Relaxed surfaces of LaY3O6 (Ia-3)

Miller indices refer to the conventional cell with roughly a = 10.8 Å. A slab's termination, or an adsorbate's site, needn't be the most stable one. Unless it was free, the lattice is the bulk crystal's, which may come from another functional.

A (332) slab (20 La, 120 O and 60 Y atoms), relaxed in r2SCAN+rVV10 with the first 78 atoms held:
200
Lattice="15.2363 0 0 0 17.8662 0 0 0 27.9972" pbc="T T F"
O 13.341 3.458 11.846
O 1.693 3.804 11.784
Y 5.495 8.028 11.781
O 7.736 0.297 11.873
O 1.913 12.511 11.902
O 13.441 12.712 11.867
Y 15.018 4.966 11.961
O 7.415 9.175 11.96
O 3.927 9.629 12.061
O 11.224 0.663 12.159
La 3.809 4.873 12.158
La 11.427 4.873 12.158
O 11.63 9.082 12.157
O 3.691 0.116 12.256
O 0.203 0.57 12.356
Y 7.836 4.78 12.355
O 15.118 9.448 12.444
O 9.414 14.9 12.449
O 5.705 15.101 12.414
Y 2.123 1.717 12.535
O 5.925 5.942 12.532
O 9.514 6.287 12.47
Y 5.714 1.345 12.601
Y 13.332 1.345 12.601
O 13.223 6.388 12.648
O 2.116 15.274 12.72
Y 9.304 1.531 12.93
Y 11.209 16.335 13.109
O 4.13 2.779 13.286
O 7.297 2.786 13.27
O 7.939 11.832 13.343
O 11.107 11.839 13.327
La 0 16.242 13.307
La 7.618 16.242 13.307
Y 4.027 16.149 13.504
Y 5.932 13.087 13.683
O 13.12 17.21 13.893
O 2.014 8.23 13.965
Y 1.905 13.273 14.012
Y 9.523 13.273 14.012
O 5.723 8.33 14.143
O 9.311 8.676 14.081
Y 13.114 12.901 14.078
O 0.118 5.169 14.17
O 9.532 17.383 14.199
O 5.823 17.584 14.164
Y 7.4 9.838 14.258
O 15.034 14.047 14.257
O 11.545 14.501 14.358
O 3.606 5.536 14.456
La 3.809 9.745 14.455
La 11.427 9.745 14.455
O 4.012 13.954 14.454
O 11.309 4.989 14.552
O 1.796 1.906 14.746
O 13.323 2.107 14.711
O 7.821 5.443 14.653
Y 0.218 9.652 14.652
O 7.5 14.321 14.74
Y 9.741 6.59 14.832
O 13.543 10.814 14.829
O 1.896 11.16 14.767
Y 5.714 6.218 14.898
Y 13.332 6.218 14.898
O 5.605 11.261 14.945
O 9.734 2.28 15.017
Y 1.686 6.404 15.227
Y 3.591 3.341 15.406
La 0 3.248 15.603
La 7.618 3.248 15.603
O 11.748 7.651 15.583
O 14.916 7.659 15.567
O 0.321 16.704 15.64
O 3.488 16.712 15.624
Y 11.646 3.155 15.801
Y 13.55 0.093 15.98
O 5.502 4.217 16.19
O 9.632 13.102 16.262
O 5.802 5.145 7.968
O 9.539 5.232 7.951
O 2.1 5.557 8.379
La 7.627 6.484 8.664
Y 11.127 6.496 8.739
O 7.896 2.037 8.821
La 0.057 6.549 8.763
O 11.253 2.107 8.931
Y 4.16 6.184 8.986
Y 6.128 3.339 9.18
Y 9.552 3.471 9.319
O 13.172 7.197 9.254
O 14.982 4.313 9.534
Y 13.077 3.101 9.642
Y 1.903 3.624 9.564
O 5.811 7.568 9.595
O 1.959 16.496 9.605
O 5.77 16.474 9.607
O 9.285 16.735 9.55
Y 7.432 0.077 9.734
O 9.583 7.483 9.697
O 15.206 13.433 9.68
O 11.582 4.708 9.811
La 11.289 0.015 9.856
O 4.045 4.125 9.901
O 3.637 13.604 9.895
La 3.831 17.716 9.883
O 11.334 13.244 9.975
O 1.918 1.49 10.08
O 7.565 4.618 10.138
O 7.744 13.63 10.113
O 13.585 1.012 10.182
O 1.907 10.074 10.185
O 13.318 10.202 10.224
Y 0.27 17.765 10.224
Y 9.711 14.655 10.307
O 5.552 1.484 10.354
Y 5.665 14.337 10.374
Y 13.291 14.254 10.422
Y 1.681 14.493 10.545
O 9.658 10.5 10.716
La 15.216 11.336 10.735
O 0.353 6.908 10.939
Y 3.495 11.54 10.866
O 3.463 6.906 11.043
La 7.676 11.389 10.999
O 11.737 15.859 10.981
O 14.801 15.874 11.027
Y 11.628 11.294 11.129
Y 13.498 8.301 11.318
O 9.643 3.325 11.643
O 5.495 12.312 11.604
Y 1.936 8.468 11.688
Y 9.515 8.457 11.706
Y 1.905 0.269 16.287
Y 9.561 0.284 16.307
O 1.666 13.539 16.341
Y 5.425 17.739 16.344
O 13.436 4.576 16.426
O 1.919 4.378 16.463
O 7.688 9.955 16.462
O 13.387 13.153 16.506
O 7.394 0.994 16.558
Y 15.019 14.686 16.551
O 3.92 1.523 16.715
O 11.218 10.533 16.685
O 11.643 0.983 16.831
O 3.566 9.734 16.789
La 11.45 14.507 16.804
La 3.748 14.513 16.877
O 15.115 1.316 17.014
O 9.39 6.828 17.011
O 5.764 6.935 16.996
O 0.248 10.299 17.016
Y 2.148 11.422 16.955
Y 7.854 14.406 17.019
Y 13.341 11.001 17.053
O 5.91 15.663 17.137
O 9.588 16.053 17.091
O 13.23 16.146 17.184
O 2.048 7.139 17.312
Y 5.682 11.043 17.261
Y 9.161 11.177 17.426
O 3.996 12.413 17.618
Y 11.19 8.252 17.776
O 7.32 12.467 17.779
O 8.059 3.618 17.868
O 11.118 3.689 17.902
La 15.122 8.041 17.914
Y 4.121 7.887 17.98
La 7.606 8.162 18.223
O 13.17 9.125 18.216
Y 5.961 4.97 18.358
Y 9.556 5.268 18.446
O 2.022 0.159 18.502
Y 1.935 5.125 18.523
Y 13.104 4.831 18.576
Y 7.366 1.686 18.659
O 5.631 9.317 18.657
O 9.529 9.401 18.652
O 0.12 14.989 18.723
O 5.678 0.175 18.78
O 9.293 0.624 18.766
O 15.076 5.853 18.78
O 11.524 6.313 18.886
La 3.802 1.784 19.044
O 3.965 5.823 18.959
La 11.488 1.649 19.109
O 11.474 14.83 19.1
Y 0.151 1.567 19.168
O 7.662 6.051 19.237
O 3.638 15.503 19.201
O 13.554 2.783 19.347
O 1.822 3.009 19.292
O 5.672 2.979 19.31
O 7.85 15.38 19.288
Y 5.794 15.983 19.26
Y 9.836 16.311 19.272
Y 13.329 16.064 19.354
Y 1.551 16.241 19.575
O 11.746 17.441 19.904
O 15.015 17.462 20.111

A (110) slab (8 La, 48 O and 24 Y atoms), relaxed in r2SCAN+rVV10 with the first 34 atoms held:
80
Lattice="9.3303 0 0 -3.1101 8.7967 0 0 0 29.5107" pbc="T T F"
Y 3.288 1.352 11.847
O 4.188 5.367 11.838
Y 6.398 5.75 11.847
O 6.774 3.538 11.856
O 2.032 3.226 11.956
O -0.554 5.61 12.059
Y 3.288 7.571 12.066
O 2.378 0.049 13.431
Y 6.398 2.073 13.534
O -0.554 2.327 13.549
O 2.032 6.54 13.634
La 0 0 13.752
La 3.11 4.398 13.752
O 4.188 2.257 13.87
O 6.774 6.47 13.955
Y -0.178 6.724 13.97
O 3.842 8.748 14.073
Y 2.932 1.226 15.438
O 6.774 3.187 15.445
O 4.188 5.571 15.547
O -0.554 5.259 15.648
Y -0.178 3.047 15.656
O 2.032 3.43 15.665
Y 2.932 7.445 15.656
O 0.746 8.004 15.765
O 0.746 0.852 15.868
Y 6.398 5.372 15.875
O 3.857 8.737 17.24
Y 3.288 4.272 17.343
O 3.842 1.946 17.358
O -2.378 6.9 17.443
La 6.22 2.199 17.561
La 0 6.598 17.561
O 2.378 6.295 17.679
O 0.652 7.487 7.899
O 1.167 1.272 7.953
Y 5.887 5.667 7.998
O 7.191 3.838 8.097
O 5.134 7.735 8.056
Y -0.125 2.958 8.241
Y 2.903 7.436 8.197
O 5.546 0.74 8.287
O 3.868 5.22 8.291
Y 3.272 0.817 8.38
O 0.777 4.289 9.608
Y -2.963 8.663 9.616
La 6.156 2.285 9.805
O 6.887 6.353 9.758
O 3.798 2.467 9.851
La -0.031 6.525 9.871
O 8.581 1.914 10.027
O 2.375 0.002 10.242
Y 2.94 4.491 10.166
O 2.35 6.797 10.199
O 5.478 7.972 11.611
O 5.491 0.821 11.707
Y -0.206 3.426 11.674
Y 9.141 0.141 17.785
O -0.715 2.434 17.782
O 5.483 4.475 17.861
O 2.39 3.529 19.307
Y 2.9 7.781 19.264
O -0.742 5.165 19.361
O 0.559 7.926 19.424
Y 3.269 1.344 19.497
Y 6.41 5.767 19.502
O 1.03 0.94 19.589
O 5.603 1.183 19.62
O 5.152 7.671 19.65
Y 0.145 3.133 19.807
O 5.499 4.32 20.881
Y 0.196 6.343 21.02
O 2.479 6.63 21.077
O 8.094 1.955 21.18
O -1.879 6.921 21.333
Y 5.937 2.337 21.359
La 3.071 4.389 21.387
La 6.19 8.754 21.359
O 3.76 2.079 21.554
O 0.802 4.331 21.578

A (201) slab (20 La, 120 O and 60 Y atoms), relaxed in r2SCAN+rVV10:
200
Lattice="10.7737 0 0 0 24.0908 0 0 0 28.9797" pbc="T T F"
O 9.453 0.399 8.15
O 4.075 6.047 8.139
O 1.321 12.445 8.15
O 6.698 18.093 8.139
Y 2.877 4.379 8.591
Y 7.896 16.424 8.591
Y 0.276 10.77 8.898
Y 10.497 22.816 8.898
O 1.58 8.986 9.026
O 9.193 21.031 9.026
O 1.421 2.784 9.237
O 9.352 14.83 9.237
O 4.259 2.971 9.298
O 9.473 9.077 9.339
O 6.515 15.017 9.298
O 1.301 21.122 9.339
La 5.436 7.056 9.455
La 5.338 19.101 9.455
La 0.04 7.291 9.568
La 10.734 19.336 9.568
Y 8.459 1.134 9.797
Y 2.941 1.224 9.839
Y 2.315 13.179 9.797
Y 7.832 13.269 9.839
O 1.695 5.466 10.071
O 9.078 17.512 10.071
O 6.679 11.378 10.163
O 9.488 11.791 10.203
O 4.094 23.423 10.163
O 1.286 23.837 10.203
O 6.28 5.283 10.395
O 4.494 17.329 10.395
O 9.544 5.525 10.589
O 1.23 17.57 10.589
Y 0.158 3.827 10.67
O 1.646 11.301 10.659
Y 10.616 15.872 10.67
O 9.128 23.346 10.659
Y 2.575 9.276 10.916
Y 8.164 9.91 10.909
Y 8.198 21.321 10.916
Y 2.61 21.955 10.909
O 6.756 1.648 11.14
Y 5.385 3.447 11.147
O 4.018 13.693 11.14
Y 5.389 15.492 11.147
O 7.004 7.99 11.19
O 3.77 20.036 11.19
O 9.61 2.124 11.381
O 4.004 7.576 11.355
O 1.164 14.169 11.381
O 6.769 19.621 11.355
O 1.067 7.917 11.638
O 9.707 19.962 11.638
O 3.728 1.758 11.803
O 7.046 13.804 11.803
Y 7.794 5.988 11.928
Y 2.979 18.033 11.928
Y 2.443 6.02 12.089
La 5.46 12.004 12.063
Y 8.33 18.065 12.089
La 5.314 24.049 12.063
La 0.055 0.067 12.156
La 10.719 12.112 12.156
O 3.866 10.247 12.475
O 6.908 22.293 12.475
O 1.181 4.048 12.553
O 3.974 4.509 12.603
O 9.7 10.039 12.639
O 9.593 16.093 12.553
O 6.8 16.555 12.603
O 1.073 22.085 12.639
O 6.979 4.021 12.838
O 3.794 16.067 12.838
Y 5.456 8.543 12.91
Y 5.318 20.588 12.91
O 6.84 10.277 12.988
O 3.934 22.322 12.988
Y 8.032 2.119 13.161
Y 2.742 14.164 13.161
Y 2.726 2.711 13.537
Y 10.739 8.275 13.544
Y 8.048 14.756 13.537
Y 0.035 20.32 13.544
O 9.362 6.509 13.56
O 1.412 18.554 13.56
O 1.598 0.785 13.787
O 6.509 6.827 13.83
O 9.176 12.831 13.787
O 4.264 18.872 13.83
O 9.338 0.319 14.024
O 1.435 12.365 14.024
O 6.464 0.814 14.077
O 1.601 6.591 14.114
O 4.309 12.86 14.077
O 9.173 18.637 14.114
La 0 4.818 14.49
La 5.387 4.818 14.49
Y 3.058 10.841 14.49
Y 8.378 10.841 14.49
La 0 16.864 14.49
La 5.387 16.864 14.49
Y 2.396 22.886 14.49
Y 7.715 22.886 14.49
O 9.173 3.045 14.866
O 4.309 8.822 14.903
O 1.601 15.091 14.866
O 6.464 20.868 14.903
O 1.435 9.317 14.955
O 9.338 21.362 14.955
O 4.264 2.81 15.15
O 6.509 14.855 15.15
O 9.176 8.851 15.193
O 1.598 20.896 15.193
Y 0.035 1.361 15.436
O 1.412 3.127 15.42
Y 8.048 6.925 15.442
Y 10.739 13.407 15.436
O 9.362 15.173 15.42
Y 2.726 18.971 15.442
Y 2.742 7.517 15.819
Y 8.032 19.563 15.819
O 6.84 11.405 15.992
O 3.934 23.45 15.992
Y 5.318 1.094 16.069
O 3.794 5.615 16.142
Y 5.456 13.139 16.069
O 6.979 17.66 16.142
O 9.7 11.642 16.341
O 1.073 23.688 16.341
O 6.8 5.127 16.376
O 9.593 5.589 16.426
O 3.974 17.173 16.376
O 1.181 17.634 16.426
O 3.866 11.434 16.505
O 6.908 23.48 16.505
La 10.719 9.57 16.823
La 0.055 21.615 16.823
Y 8.33 3.617 16.89
La 5.46 9.678 16.917
Y 2.443 15.662 16.89
La 5.314 21.723 16.917
Y 2.979 3.648 17.052
Y 7.794 15.694 17.052
O 7.046 7.878 17.177
O 3.728 19.923 17.177
O 9.707 1.719 17.341
O 1.067 13.765 17.341
O 6.769 2.061 17.624
O 1.164 7.512 17.598
O 4.004 14.106 17.624
O 9.61 19.558 17.598
O 3.77 1.646 17.79
Y 5.389 6.19 17.833
O 4.018 7.989 17.839
O 7.004 13.691 17.79
Y 5.385 18.235 17.833
O 6.756 20.034 17.839
Y 8.198 0.361 18.063
Y 8.164 11.772 18.07
Y 2.575 12.406 18.063
Y 2.61 23.817 18.07
Y 10.616 5.809 18.31
O 1.646 10.381 18.32
Y 0.158 17.855 18.31
O 9.128 22.427 18.32
O 1.23 4.112 18.39
O 9.544 16.157 18.39
O 4.494 4.353 18.584
O 6.28 16.398 18.584
O 9.488 9.89 18.776
O 6.679 10.304 18.817
O 1.286 21.936 18.776
O 4.094 22.349 18.817
O 9.078 4.17 18.909
O 1.695 16.215 18.909
Y 7.832 8.413 19.141
Y 2.941 20.458 19.141
Y 2.315 8.502 19.183
Y 8.459 20.548 19.183
La 10.734 2.345 19.411
La 0.04 14.391 19.411
La 5.338 2.58 19.525
La 5.436 14.626 19.525
O 1.301 0.559 19.641
O 9.473 12.605 19.641
O 6.515 6.665 19.682
O 9.352 6.852 19.742
O 4.259 18.711 19.682
O 1.421 18.898 19.742
O 9.193 0.65 19.953
O 1.58 12.696 19.953
Y 0.276 10.911 20.082
Y 10.497 22.957 20.082
Y 7.896 5.257 20.389
Y 2.877 17.303 20.389
O 6.698 3.589 20.841
O 1.321 9.237 20.83
O 4.075 15.634 20.841
O 9.453 21.283 20.83
